Relaxed structures from a DFT study of Ag on Si's site in SiO2 (P3221)

They can include metastable forms, forms that only their symmetry keeps from distorting, and reference structures, such as a clean host or a free molecule. Many lattices were held, and may come from another functional. Learned potentials proposed many of the starting structures, and made any amorphous part.

A supercell with the defect (1 Ag, 96 O and 47 Si atoms, charge -1), relaxed in r2SCAN:
144
Lattice="-12.2981 4.2602 0 -2.4596 -12.7805 0 7.3788 4.2602 10.8321" pbc="T T T"
O -4.447 -10.657 0.018
Si -3.591 -6.32 0.022
Si -11.051 -2.038 0.037
Si -6.052 -2.008 0.008
Si -8.548 2.273 0.007
Si -1.245 -1.928 0.106
O -11.737 -5.903 0.392
O -6.991 -6.025 0.613
O -2.134 -6.063 0.652
O -4.63 -1.786 0.731
O -9.605 -1.747 0.692
O -7.094 2.497 0.655
O -12.046 2.585 0.658
O -4.587 1.887 1.032
O -7.117 -2.522 1.11
O -9.428 -6.797 1.158
O -4.566 -6.807 1.214
O -12.03 -2.612 1.196
O -9.577 1.814 1.164
O -1.823 -10.247 1.258
O -2.173 -2.384 1.352
Si -10.932 -6.478 1.672
Si -6.013 2.004 1.749
Ag -3.627 -10.752 1.805
Si -6.043 -6.567 1.805
Si -8.544 -2.239 1.805
Si -11.031 2.073 1.807
Si -1.183 -6.571 1.86
Si -3.675 -2.287 1.938
O -11.599 -7.828 2.256
O -6.573 -7.967 2.394
O 0.765 -3.577 2.448
O -6.48 0.597 2.41
O -2.507 0.72 2.353
O -4.15 -3.749 2.453
O -9.012 -3.615 2.5
O -1.795 -7.865 2.578
O -10.89 -5.4 2.88
O -8.438 -1.075 2.919
O -6.036 -5.477 2.999
O -1.068 -5.387 2.954
O 1.331 -1.052 2.954
O -5.976 3.082 2.958
O -3.77 -1.302 3.219
Si -9.996 4.378 3.505
O -3.301 -9.997 3.593
Si -7.483 -8.566 3.588
Si -9.988 -4.28 3.603
Si -5.094 -4.333 3.634
Si -0.149 -4.24 3.603
Si -7.465 0.034 3.571
Si -2.893 -0.01 3.708
Si -2.548 -8.599 3.816
O -8.389 -7.395 4.228
O -6.016 -3.157 4.242
O -10.948 -3.146 4.23
O -8.353 1.228 4.196
O 1.435 1.264 4.21
O -1.089 -3.121 4.273
O -3.591 -7.499 4.417
O -1.687 -0.585 4.65
O -8.996 3.749 4.606
O 0.814 -4.879 4.734
O -3.789 0.95 4.652
O -4.071 3.595 4.731
O -4.198 -4.957 4.821
O -9.096 -4.936 4.785
O -6.618 -0.65 4.76
O -1.424 -8.95 4.955
Si -8.492 2.394 5.308
Si -8.501 -6.301 5.409
Si 1.297 -6.275 5.384
Si -6.097 -2.032 5.402
Si -1.184 -1.936 5.367
Si 1.382 2.322 5.429
Si -3.662 -6.319 5.506
Si -3.649 2.273 5.555
O -9.535 -1.81 6.015
O 0.27 -1.66 6.019
O -7.057 2.742 5.969
O -7.055 -6.015 6.069
O -2.192 -6.018 6.092
O -4.663 -1.759 6.078
O 2.862 2.391 6.062
O -2.171 2.496 6.143
O 2.762 -2.355 6.448
O -2.186 -2.443 6.537
O 0.292 -6.748 6.552
O -7.097 -2.572 6.555
O 0.343 1.801 6.562
O -6.994 5.909 6.584
O -4.642 -6.762 6.721
O -4.647 2.053 6.803
Si 1.307 -2.2 7.134
Si -1.154 -6.517 7.223
Si -8.55 -2.299 7.202
Si -3.631 -2.231 7.222
Si 3.841 1.876 7.223
Si -1.106 1.996 7.24
Si -6.187 2.204 7.221
Si -6.122 -6.487 7.308
O -6.824 0.794 7.641
O 0.804 -3.619 7.72
O -1.675 -7.885 7.893
O 3.193 -7.91 7.883
O -4.171 -3.586 7.908
O 3.305 0.494 7.858
O -1.597 0.6 7.886
O -4.255 4.954 7.99
O 3.848 -5.386 8.297
O -1.067 -5.367 8.352
O -6.073 -5.322 8.427
O 1.368 -1.158 8.374
O -3.52 -1.101 8.366
O 3.885 2.98 8.386
O -1.041 3.094 8.426
O -6.222 3.231 8.47
Si -0.07 -4.243 8.936
Si -7.516 0.04 8.888
Si 2.223 -8.55 9.015
Si -2.565 0.005 9.039
Si 2.335 -0.046 9.034
Si -5.109 -4.201 9.078
Si -5.2 4.296 9.132
Si -0.131 4.261 9.058
O 1.088 -7.498 9.489
O -0.981 -3.099 9.623
O 3.848 -3.195 9.712
O -3.5 1.149 9.679
O 1.45 1.152 9.658
O -1.097 5.378 9.709
O -6.026 -3.09 9.797
O -6.3 -0.501 9.79
O -6.118 5.414 9.834
O 0.918 -4.894 10.025
O -4.126 -4.874 10.169
O 3.228 -0.688 10.215
O -1.632 -0.625 10.2
O -4.263 3.589 10.244
O 0.823 3.649 10.211
O 5.575 3.658 10.235
Si 1.345 -6.349 10.627
Si -5.917 -1.756 10.735
Si -1.073 -2.01 10.809
